Relaxed structures from a DFT study of O on C's site next to O on C's site in SiC (P63mc)

They can include metastable forms and reference structures, such as a clean host or a free molecule. Learned potentials proposed many of the starting structures, and made any amorphous part.

A periodic cell (C198O2Si200, charge -1, net moment 1 μB), relaxed in HSE06:
400
Lattice="15.3642 0 0 -7.6821 13.3058 0 0 0 20.1129" pbc="T T T"
Si -0.001 0 0
Si 9.218 -0.001 0.003
Si 12.29 0 0.002
Si -1.538 2.661 0
Si 1.535 2.661 -0.002
Si 4.608 2.661 -0.001
Si 7.68 2.662 0
Si 10.754 2.661 0
Si -0.002 5.321 -0.001
Si 3.071 5.321 -0.001
Si 6.144 5.322 -0.001
Si 1.535 7.981 0.002
Si 4.608 7.982 0.002
Si 7.681 7.983 -0.002
Si -0.001 10.642 -0.001
Si 3.072 10.644 0.005
Si 6.144 10.644 0.001
C 0.001 0.001 1.886
C 3.075 0.002 1.882
C 6.145 0.002 1.88
C 9.221 0 1.888
C 12.294 0.002 1.887
C -1.536 2.662 1.886
C 1.537 2.663 1.885
C 4.61 2.663 1.884
C 7.682 2.664 1.884
C 10.756 2.663 1.884
C -3.072 5.324 1.882
C 0 5.323 1.886
C 3.073 5.323 1.886
C 6.146 5.324 1.885
C 9.218 5.325 1.881
C -4.609 7.985 1.88
C -1.535 7.984 1.882
C 1.537 7.984 1.888
C 4.61 7.985 1.888
C 7.682 7.986 1.884
C -6.145 10.645 1.882
C -3.072 10.646 1.881
C 0.001 10.642 1.881
C 3.075 10.647 1.89
C 6.146 10.646 1.887
Si 0.001 1.777 2.514
Si 3.075 1.776 2.514
Si 6.148 1.775 2.514
Si 9.219 1.777 2.514
Si 12.291 1.775 2.519
Si -1.536 4.436 2.515
Si 1.537 4.437 2.515
Si 4.611 4.437 2.515
Si 7.683 4.437 2.515
Si 10.754 4.439 2.512
Si -3.072 7.099 2.51
Si 0 7.097 2.516
Si 3.074 7.098 2.517
Si 6.147 7.098 2.516
Si 9.219 7.099 2.513
Si -4.607 9.759 2.511
Si -1.535 9.758 2.512
Si 1.538 9.76 2.518
Si 4.61 9.759 2.519
Si 7.682 9.76 2.515
Si -6.141 12.419 2.509
Si -3.069 12.42 2.512
Si -0.001 12.417 2.508
Si 3.079 12.422 2.524
Si 6.145 12.421 2.518
C 0.003 1.778 4.406
C 3.076 1.777 4.405
C 6.149 1.776 4.404
C 9.22 1.778 4.398
C 12.293 1.78 4.409
C -1.535 4.438 4.408
C 1.538 4.438 4.407
C 4.612 4.438 4.406
C 7.684 4.439 4.404
C 10.755 4.443 4.397
C -3.071 7.104 4.398
C 0.002 7.098 4.407
C 3.075 7.099 4.408
C 6.147 7.1 4.407
C 9.219 7.103 4.403
C -4.605 9.762 4.401
C -1.534 9.759 4.4
C 1.541 9.761 4.408
C 4.612 9.761 4.409
C 7.683 9.764 4.407
C -6.134 12.42 4.397
C -3.065 12.421 4.401
C -0.002 12.415 4.387
C 3.086 12.426 4.417
C 6.148 12.424 4.41
Si 3.085 0.002 5.022
Si 6.157 0.001 5.027
Si 9.216 0.002 5.018
Si -1.538 2.664 5.029
Si 1.54 2.665 5.029
Si 4.616 2.663 5.029
Si 7.688 2.662 5.031
Si 10.753 2.664 5.033
Si -3.076 5.331 5.019
Si 0.001 5.324 5.032
Si 3.076 5.325 5.03
Si 6.15 5.325 5.03
Si 9.221 5.327 5.026
Si -4.607 7.989 5.024
Si -1.535 7.988 5.026
Si 1.539 7.988 5.031
Si 4.612 7.988 5.032
Si 7.684 7.988 5.029
Si -6.14 10.647 5.022
Si -3.066 10.648 5.025
Si 0.002 10.649 5.026
Si 3.077 10.653 5.038
Si 6.145 10.651 5.032
Si -7.67 13.304 5.008
Si 12.297 0.018 5.06
C 3.095 0.002 6.906
C 6.159 0.003 6.91
C -1.537 2.664 6.928
C 1.541 2.666 6.916
C 4.616 2.665 6.914
C 7.689 2.663 6.911
C 10.753 2.679 6.898
C -3.073 5.341 6.893
C 0.001 5.323 6.916
C 3.076 5.326 6.914
C 6.149 5.326 6.915
C 9.218 5.335 6.908
C -4.607 7.994 6.908
C -1.533 7.989 6.91
C 1.54 7.988 6.916
C 4.611 7.989 6.917
C 7.682 7.993 6.914
C -6.137 10.65 6.908
C -3.065 10.649 6.91
C 0.003 10.645 6.906
C 3.08 10.659 6.92
C 6.143 10.656 6.919
C -7.647 13.3 6.892
C 1.516 13.295 6.865
C 12.32 0.032 6.968
Si 1.573 0.891 7.532
Si 4.634 0.889 7.542
Si 13.891 0.89 7.478
Si 6.159 3.548 7.546
Si 3.081 3.552 7.544
Si 9.225 3.557 7.547
Si 12.271 3.575 7.537
Si -1.538 6.217 7.54
Si 1.537 6.211 7.545
Si 4.613 6.213 7.545
Si 7.685 6.216 7.543
Si 10.754 6.22 7.537
Si -3.068 8.877 7.54
Si 0.003 8.879 7.544
Si 3.075 8.881 7.548
Si 6.145 8.88 7.546
Si 9.221 8.876 7.538
Si -4.596 11.535 7.538
Si -1.524 11.537 7.542
Si 1.534 11.548 7.549
Si 7.689 11.529 7.525
Si 7.707 0.883 7.553
Si 10.693 0.892 7.593
Si -0.001 3.551 7.559
Si 4.607 11.559 7.568
O 14.323 0.982 9.199
C 1.619 0.889 9.426
C 4.659 0.889 9.433
C 7.76 0.877 9.438
C -0.049 3.51 9.446
C 3.076 3.549 9.435
C 6.162 3.546 9.437
C 9.231 3.563 9.424
C 12.266 3.665 9.395
C -1.53 6.232 9.43
C 1.529 6.196 9.436
C 4.614 6.211 9.436
C 7.683 6.22 9.434
C 10.744 6.245 9.427
C -3.07 8.88 9.433
C 0.003 8.877 9.436
C 3.071 8.862 9.439
C 6.144 8.89 9.438
C 9.213 8.889 9.43
C -4.597 11.536 9.431
C -1.528 11.536 9.433
C 1.527 11.531 9.427
C 4.613 11.552 9.447
C 7.683 11.556 9.418
O 12.206 1.39 9.865
Si 7.723 2.647 10.048
Si 10.787 2.576 10.024
Si 13.674 2.601 10.021
Si -0.019 5.3 10.05
Si 9.229 5.32 10.049
Si -3.08 5.371 10.042
Si -7.557 13.299 10.02
Si 3.134 0.002 10.054
Si 6.212 0.005 10.054
Si 9.422 0.034 10.098
Si 1.529 2.668 10.051
Si 4.626 2.663 10.053
Si 3.074 5.323 10.054
Si 6.154 5.319 10.053
Si -4.613 8.002 10.052
Si -1.53 7.994 10.054
Si 1.529 7.976 10.055
Si 4.61 7.987 10.057
Si 7.68 7.992 10.054
Si 3.046 10.643 10.057
Si -6.137 10.655 10.051
Si -3.059 10.651 10.054
Si 0.01 10.659 10.055
Si 6.14 10.672 10.063
Si 4.073 13.149 10.279
C 3.077 0 11.939
C 15.341 0.01 11.891
C 10.757 2.647 11.946
C 13.803 2.616 11.908
C 1.533 2.657 11.937
C 4.611 2.66 11.941
C 7.687 2.658 11.941
C -0.01 5.309 11.937
C 3.071 5.319 11.941
C 6.147 5.321 11.942
C 9.22 5.321 11.938
C 12.286 5.326 11.933
C -4.613 7.988 11.94
C -1.541 7.982 11.942
C 1.528 7.972 11.943
C 4.607 7.982 11.945
C 7.682 7.984 11.941
C -3.074 10.645 11.942
C -0.008 10.641 11.948
C 6.144 10.642 11.945
C 9.214 10.648 11.936
C -1.537 13.303 11.945
C 3.057 10.634 11.954
C 1.502 13.288 12.016
C 4.575 13.248 12.073
Si -1.552 4.412 12.542
Si 12.267 1.745 12.586
Si -0.013 1.776 12.55
Si 3.074 1.775 12.565
Si 6.154 1.771 12.567
Si 9.219 1.759 12.571
Si 1.531 4.432 12.564
Si 4.61 4.433 12.567
Si 7.686 4.428 12.564
Si 10.755 4.417 12.556
Si -3.076 7.093 12.567
Si -0.009 7.085 12.566
Si 3.068 7.093 12.569
Si 6.144 7.094 12.568
Si 9.218 7.091 12.566
Si 1.524 9.749 12.574
Si -4.61 9.76 12.567
Si -1.538 9.755 12.57
Si 4.598 9.757 12.573
Si 7.679 9.755 12.568
Si -6.15 12.424 12.552
Si -3.069 12.419 12.569
Si -0.011 12.416 12.59
Si 3.023 12.394 12.644
Si 6.131 12.409 12.577
C -0.008 1.769 14.449
C -1.544 4.42 14.445
C -6.155 12.422 14.448
C 3.07 1.773 14.458
C 6.143 1.771 14.464
C 9.213 1.771 14.477
C 12.283 1.766 14.48
C 1.533 4.431 14.458
C 4.607 4.433 14.461
C 7.68 4.433 14.461
C 10.75 4.431 14.459
C -3.078 7.093 14.46
C -0.007 7.087 14.461
C 3.069 7.093 14.463
C 6.143 7.094 14.462
C 9.216 7.094 14.46
C 1.527 9.748 14.471
C -4.614 9.758 14.46
C -1.543 9.751 14.465
C 4.604 9.756 14.469
C 7.679 9.754 14.461
C -3.079 12.417 14.463
C -0.019 12.407 14.487
C 3.05 12.397 14.522
C 6.152 12.411 14.473
Si 3.068 0 15.076
Si 1.53 2.657 15.075
Si 4.608 2.659 15.08
Si 7.681 2.657 15.084
Si 10.747 2.657 15.087
Si 13.818 2.652 15.081
Si -0.009 5.312 15.073
Si 3.069 5.318 15.08
Si 6.145 5.319 15.08
Si 9.217 5.318 15.079
Si 12.285 5.314 15.073
Si -1.542 7.978 15.081
Si 1.529 7.976 15.084
Si 4.606 7.981 15.084
Si 7.68 7.98 15.081
Si 10.751 7.981 15.079
Si -3.076 10.643 15.082
Si -0.009 10.638 15.092
Si 3.062 10.63 15.105
Si 6.144 10.641 15.087
Si 9.213 10.645 15.076
Si -1.544 13.302 15.09
Si 1.519 13.301 15.1
Si 4.601 13.295 15.09
Si 7.677 13.304 15.083
C 6.139 0 16.977
C 15.363 0 16.97
C 1.532 2.658 16.965
C 4.605 2.66 16.968
C 7.677 2.66 16.974
C 10.751 2.659 16.976
C 13.826 2.658 16.969
C -0.005 5.316 16.964
C 3.069 5.319 16.968
C 6.143 5.321 16.969
C 9.216 5.32 16.969
C 12.29 5.318 16.964
C -1.539 7.979 16.969
C 1.533 7.977 16.972
C 4.606 7.98 16.972
C 7.679 7.982 16.969
C 10.752 7.982 16.967
C -3.076 10.643 16.969
C -0.004 10.638 16.979
C 3.068 10.633 16.988
C 6.143 10.641 16.974
C 9.215 10.646 16.965
C -4.614 13.304 16.965
C 1.527 13.304 16.986
C 4.607 13.3 16.979
Si 1.533 0.886 17.597
Si 4.604 0.887 17.598
Si 7.677 0.887 17.606
Si 10.751 0.884 17.602
Si 13.824 0.884 17.6
Si -0.004 3.545 17.596
Si 3.069 3.546 17.595
Si 6.143 3.547 17.598
Si 9.215 3.546 17.599
Si 12.289 3.545 17.597
Si -1.54 6.205 17.594
Si 1.532 6.204 17.596
Si 4.607 6.206 17.598
Si 7.68 6.207 17.596
Si 10.753 6.206 17.594
Si -3.075 8.868 17.596
Si -0.003 8.865 17.601
Si 3.069 8.863 17.607
Si 6.143 8.867 17.6
Si 9.216 8.87 17.594
Si -4.612 11.531 17.595
Si -1.539 11.53 17.6
Si 1.532 11.528 17.606
Si 4.605 11.527 17.605
Si 7.679 11.531 17.598
C 1.535 0.887 19.49
C 4.606 0.888 19.489
C 7.68 0.888 19.496
C 10.754 0.886 19.494
C 13.827 0.887 19.493
C -0.001 3.547 19.49
C 3.071 3.548 19.489
C 6.143 3.549 19.491
C 9.217 3.548 19.492
C 12.291 3.548 19.49
C -1.537 6.208 19.488
C 1.534 6.207 19.49
C 4.607 6.208 19.491
C 7.68 6.21 19.489
C 10.754 6.209 19.487
C -3.074 8.87 19.488
C -0.001 8.867 19.491
C 3.071 8.867 19.498
C 6.144 8.869 19.492
C 9.217 8.871 19.487
C -4.611 11.532 19.488
C -1.538 11.531 19.491
C 1.535 11.53 19.497
C 4.608 11.53 19.496
C 7.681 11.532 19.49
Si 3.072 0.001 20.11
Si 6.143 0.001 20.111
Si -3.073 5.321 20.11
Si 9.217 5.323 20.11
Si -4.61 7.983 20.108
Si -1.537 7.982 20.11
Si -6.147 10.644 20.109
Si -3.073 10.644 20.109

A periodic cell (C198O2Si200, charge +2), relaxed in DD-r2SCAN (15.1% exact exchange):
400
Lattice="15.3472 0 0 -7.6736 13.2911 0 0 0 20.0951" pbc="T T T"
Si 3.07 0.001 -0.001
Si 6.141 0 0.005
Si 9.211 0 0.003
Si 4.607 2.659 0
Si 7.676 2.659 0
Si -1.535 7.975 -0.002
Si 1.536 7.974 0.001
Si -3.07 10.634 0.001
Si 0 10.634 0.005
Si 3.071 10.633 0.001
C 0.008 0.004 1.882
C 3.078 0.003 1.886
C 6.15 0.002 1.893
C 9.22 0.003 1.892
C 12.287 0.004 1.885
C -1.526 2.663 1.88
C 1.543 2.662 1.881
C 4.613 2.661 1.885
C 7.683 2.66 1.887
C 10.75 2.663 1.884
C -3.063 5.322 1.879
C 0.006 5.32 1.881
C 3.077 5.319 1.882
C 6.146 5.319 1.883
C 9.212 5.321 1.88
C -4.601 7.98 1.88
C -1.53 7.979 1.883
C 1.541 7.977 1.885
C 4.61 7.977 1.884
C 7.677 7.979 1.881
C -6.135 10.637 1.883
C -3.065 10.637 1.886
C 0.006 10.639 1.892
C 3.076 10.637 1.889
C 6.144 10.636 1.882
Si 0.011 1.777 2.502
Si 3.08 1.776 2.508
Si 6.148 1.775 2.514
Si 9.217 1.775 2.51
Si 12.289 1.778 2.5
Si -1.527 4.437 2.502
Si 1.543 4.435 2.505
Si 4.612 4.433 2.509
Si 7.681 4.433 2.509
Si 10.749 4.441 2.498
Si -3.065 7.097 2.504
Si 0.005 7.094 2.507
Si 3.076 7.091 2.509
Si 6.145 7.091 2.508
Si 9.212 7.094 2.505
Si 1.54 9.749 2.511
Si 4.61 9.748 2.509
Si -4.6 9.752 2.508
Si -1.53 9.752 2.511
Si 7.678 9.75 2.508
Si -6.129 12.409 2.507
Si -3.059 12.409 2.514
Si 0.014 12.41 2.521
Si 3.081 12.409 2.513
Si 6.15 12.407 2.502
C 0.016 1.781 4.399
C 3.085 1.777 4.402
C 6.155 1.775 4.408
C 9.228 1.777 4.411
C 12.296 1.782 4.399
C -1.524 4.44 4.4
C 1.546 4.437 4.399
C 4.616 4.433 4.402
C 7.686 4.431 4.404
C 10.755 4.448 4.39
C -3.063 7.102 4.396
C 0.007 7.096 4.399
C 3.077 7.093 4.401
C 6.147 7.091 4.401
C 9.214 7.097 4.399
C -4.598 9.756 4.402
C -1.526 9.756 4.402
C 1.543 9.751 4.403
C 4.612 9.75 4.403
C 7.679 9.754 4.403
C -6.123 12.413 4.405
C -3.049 12.412 4.409
C 0.03 12.416 4.426
C 3.096 12.412 4.419
C 6.161 12.41 4.4
Si 0.022 0.01 5.005
Si 3.091 0.007 5.019
Si 6.162 0.007 5.034
Si 9.243 0.01 5.038
Si 12.313 0.008 5
Si -1.515 2.671 5.001
Si 1.555 2.668 5.012
Si 4.621 2.663 5.021
Si 7.687 2.66 5.024
Si 10.759 2.684 4.987
Si -3.058 5.335 5.006
Si 0.014 5.327 5.013
Si 3.083 5.321 5.018
Si 6.15 5.318 5.019
Si 9.216 5.328 5.012
Si -4.599 7.984 5.016
Si -1.527 7.985 5.016
Si 1.543 7.978 5.018
Si 4.613 7.975 5.018
Si 7.678 7.98 5.018
Si -6.132 10.639 5.018
Si -3.06 10.639 5.022
Si 0.01 10.635 5.025
Si 3.077 10.63 5.02
Si 6.145 10.635 5.017
C 0.028 0.016 6.915
C 3.098 0.006 6.907
C 6.18 0.004 6.925
C 12.34 0.021 6.93
C -1.507 2.676 6.914
C 1.56 2.668 6.902
C 4.628 2.659 6.909
C 7.699 2.652 6.917
C 10.775 2.703 6.88
C -3.053 5.342 6.894
C 0.014 5.329 6.901
C 3.085 5.32 6.905
C 6.154 5.315 6.907
C 9.22 5.327 6.901
C -4.601 7.986 6.904
C -1.529 7.986 6.901
C 1.541 7.978 6.906
C 4.613 7.975 6.905
C 7.676 7.984 6.906
C -6.137 10.645 6.907
C -3.063 10.64 6.909
C 0.007 10.638 6.908
C 3.073 10.633 6.907
C 6.135 10.647 6.911
C 9.288 0.019 6.98
Si 10.839 0.96 7.427
Si 1.578 0.902 7.524
Si 4.638 0.89 7.539
Si 13.879 0.922 7.473
Si 6.162 3.543 7.538
Si 0.041 3.569 7.521
Si 3.099 3.551 7.532
Si 9.219 3.561 7.512
Si 12.311 3.59 7.505
Si -1.518 6.222 7.526
Si 1.552 6.208 7.531
Si 4.62 6.202 7.533
Si 7.681 6.21 7.529
Si 10.751 6.218 7.525
Si -3.066 8.868 7.533
Si 0.004 8.86 7.537
Si 3.077 8.851 7.531
Si 6.139 8.867 7.533
Si 9.209 8.87 7.53
Si -4.596 11.525 7.533
Si -1.527 11.518 7.542
Si 4.593 11.519 7.529
Si 7.674 11.525 7.521
Si 7.721 0.884 7.57
Si 1.538 11.498 7.556
O 11.274 1.254 9.143
O 14.075 1.05 9.302
C 1.565 0.902 9.417
C 4.641 0.882 9.431
C 3.103 3.544 9.423
C 6.182 3.525 9.429
C 9.253 3.522 9.404
C 0.041 3.558 9.414
C 12.351 3.591 9.403
C -1.518 6.21 9.418
C 1.551 6.192 9.422
C 4.626 6.193 9.424
C 7.683 6.205 9.42
C 10.752 6.207 9.418
C -0.019 8.819 9.428
C 3.069 8.816 9.423
C -3.076 8.86 9.425
C 6.125 8.891 9.423
C 9.195 8.879 9.421
C 1.461 11.38 9.434
C -4.616 11.525 9.424
C -1.549 11.505 9.434
C 4.519 11.549 9.41
C 7.63 11.572 9.41
C 7.77 0.843 9.466
Si 0.071 0.017 10.032
Si 3.099 0 10.05
Si -1.471 2.738 10.034
Si 10.825 2.785 10.017
Si 0.018 5.335 10.047
Si 3.089 5.315 10.048
Si 6.157 5.305 10.048
Si 9.218 5.326 10.042
Si -3.042 5.363 10.046
Si 4.611 7.962 10.049
Si 7.664 7.988 10.045
Si 10.734 7.987 10.046
Si 3.013 10.552 10.049
Si 9.193 10.649 10.044
Si 6.094 10.674 10.045
Si 7.714 2.628 10.062
Si 1.576 2.673 10.05
Si 4.635 2.654 10.052
Si -1.547 7.967 10.051
Si 1.525 7.953 10.051
Si -3.086 10.629 10.053
Si -0.058 10.566 10.064
Si -1.506 13.269 10.068
Si 1.504 13.058 10.217
Si 3.868 13.112 10.175
C 3.054 0.002 11.927
C 12.198 0.014 11.903
C 15.304 0.025 11.882
C 7.675 2.648 11.935
C 10.735 2.617 11.869
C 13.809 2.63 11.885
C 1.538 2.661 11.926
C 4.608 2.654 11.933
C -0.003 5.31 11.925
C 3.072 5.313 11.93
C 6.14 5.311 11.93
C 9.203 5.31 11.92
C 12.271 5.309 11.921
C -1.552 7.961 11.933
C 1.523 7.963 11.933
C 4.597 7.971 11.93
C 7.661 7.979 11.925
C 10.728 7.973 11.927
C -3.091 10.627 11.935
C 3.039 10.622 11.937
C 6.108 10.645 11.916
C 9.184 10.64 11.921
C -1.557 13.278 11.947
C -0.035 10.608 11.95
C 1.448 13.236 12.058
Si 12.26 1.765 12.545
Si -1.538 4.431 12.547
Si 10.732 4.425 12.543
Si -6.157 12.408 12.546
Si 6.093 12.414 12.518
Si 9.18 1.743 12.57
Si 0.005 1.781 12.554
Si 3.072 1.773 12.564
Si 6.133 1.761 12.571
Si 1.538 4.433 12.562
Si 4.605 4.427 12.564
Si 7.668 4.424 12.563
Si -3.085 7.086 12.565
Si -0.013 7.083 12.566
Si 3.063 7.084 12.564
Si 6.132 7.085 12.561
Si 9.196 7.089 12.557
Si -4.624 9.746 12.56
Si -1.563 9.728 12.576
Si 1.504 9.728 12.576
Si 4.583 9.74 12.563
Si 7.652 9.752 12.553
Si -3.093 12.397 12.569
Si -0.068 12.366 12.629
Si 3.006 12.376 12.632
C -0.007 1.773 14.434
C 3.065 1.771 14.448
C 12.269 1.769 14.429
C -1.541 4.419 14.432
C 1.531 4.428 14.446
C 7.668 4.424 14.447
C 10.734 4.415 14.429
C -3.083 7.08 14.448
C 6.131 7.085 14.448
C 9.198 7.084 14.443
C -4.622 9.745 14.447
C 4.591 9.743 14.448
C 7.657 9.748 14.439
C -6.16 12.41 14.432
C 6.117 12.413 14.415
C 6.135 1.764 14.456
C 9.205 1.763 14.452
C 4.601 4.427 14.45
C -0.011 7.082 14.451
C 3.062 7.085 14.451
C -1.555 9.735 14.461
C 1.518 9.739 14.462
C -3.088 12.4 14.455
C -0.034 12.383 14.498
C 3.056 12.389 14.488
Si 3.055 0 15.071
Si 15.33 0.001 15.059
Si 1.532 2.658 15.07
Si 4.601 2.656 15.076
Si 7.667 2.653 15.077
Si 10.735 2.651 15.071
Si 13.805 2.654 15.065
Si -0.005 5.311 15.069
Si 3.067 5.314 15.073
Si 6.134 5.313 15.073
Si 9.2 5.311 15.066
Si 12.269 5.308 15.062
Si -1.548 7.965 15.078
Si 1.525 7.966 15.079
Si 4.597 7.969 15.073
Si 7.663 7.974 15.068
Si 10.731 7.972 15.071
Si -3.086 10.627 15.078
Si -0.021 10.615 15.098
Si 3.056 10.615 15.092
Si 6.124 10.635 15.061
Si 9.192 10.633 15.065
Si -1.557 13.284 15.095
Si 1.511 13.28 15.09
Si 4.594 13.289 15.074
C 15.338 0 16.943
C 13.808 2.655 16.946
C -0.005 5.312 16.95
C 9.207 5.313 16.948
C 12.273 5.311 16.945
C 7.669 7.976 16.949
C 6.132 10.637 16.945
C 9.2 10.635 16.947
C 3.06 -0.001 16.953
C 6.127 -0.001 16.971
C 12.273 0 16.953
C 1.53 2.656 16.95
C 4.601 2.656 16.957
C 7.671 2.654 16.957
C 10.74 2.654 16.951
C 3.067 5.314 16.954
C 6.137 5.314 16.954
C -1.541 7.97 16.958
C 1.529 7.97 16.96
C 4.6 7.973 16.954
C 10.737 7.974 16.952
C -3.078 10.631 16.959
C -0.009 10.623 16.973
C 3.062 10.626 16.966
C 1.526 13.288 16.966
Si 1.528 0.885 17.579
Si 4.596 0.885 17.591
Si 7.666 0.884 17.593
Si 10.737 0.884 17.586
Si 13.808 0.885 17.581
Si -0.003 3.542 17.579
Si 3.067 3.543 17.583
Si 6.136 3.543 17.585
Si 9.205 3.543 17.582
Si 12.275 3.542 17.58
Si -1.539 6.199 17.581
Si 1.531 6.198 17.584
Si 4.602 6.201 17.584
Si 7.671 6.202 17.579
Si 10.74 6.201 17.578
Si -3.075 8.859 17.585
Si -0.005 8.854 17.594
Si 3.065 8.855 17.591
Si 6.135 8.862 17.579
Si 9.203 8.862 17.579
Si -4.611 11.518 17.584
Si -1.543 11.516 17.594
Si 1.527 11.513 17.594
Si 4.599 11.517 17.584
Si 7.667 11.52 17.577
C 1.535 0.887 19.47
C 4.604 0.886 19.48
C 7.675 0.886 19.481
C 10.744 0.887 19.475
C 13.814 0.887 19.471
C 0.001 3.545 19.469
C 3.071 3.544 19.473
C 6.141 3.544 19.475
C 9.21 3.545 19.472
C 12.279 3.545 19.47
C -1.534 6.202 19.47
C 1.536 6.202 19.473
C 4.606 6.203 19.473
C 7.675 6.204 19.469
C 10.744 6.204 19.469
C -3.07 8.862 19.474
C 0 8.86 19.481
C 3.07 8.86 19.478
C 6.139 8.864 19.469
C 9.208 8.864 19.469
C -4.605 11.52 19.473
C -1.535 11.519 19.481
C 1.535 11.519 19.482
C 4.604 11.521 19.473
C 7.673 11.521 19.469
Si 0.002 0.001 20.089
Si 12.28 0.001 20.091
Si -1.532 2.66 20.088
Si 1.537 2.659 20.09
Si 10.745 2.66 20.091
Si -3.067 5.319 20.088
Si 0.002 5.317 20.09
Si 3.072 5.317 20.092
Si 6.142 5.318 20.092
Si 9.21 5.319 20.089
Si -4.604 7.977 20.09
Si 4.606 7.975 20.093
Si 7.674 7.977 20.089
Si -6.139 10.635 20.091
Si 6.14 10.634 20.09
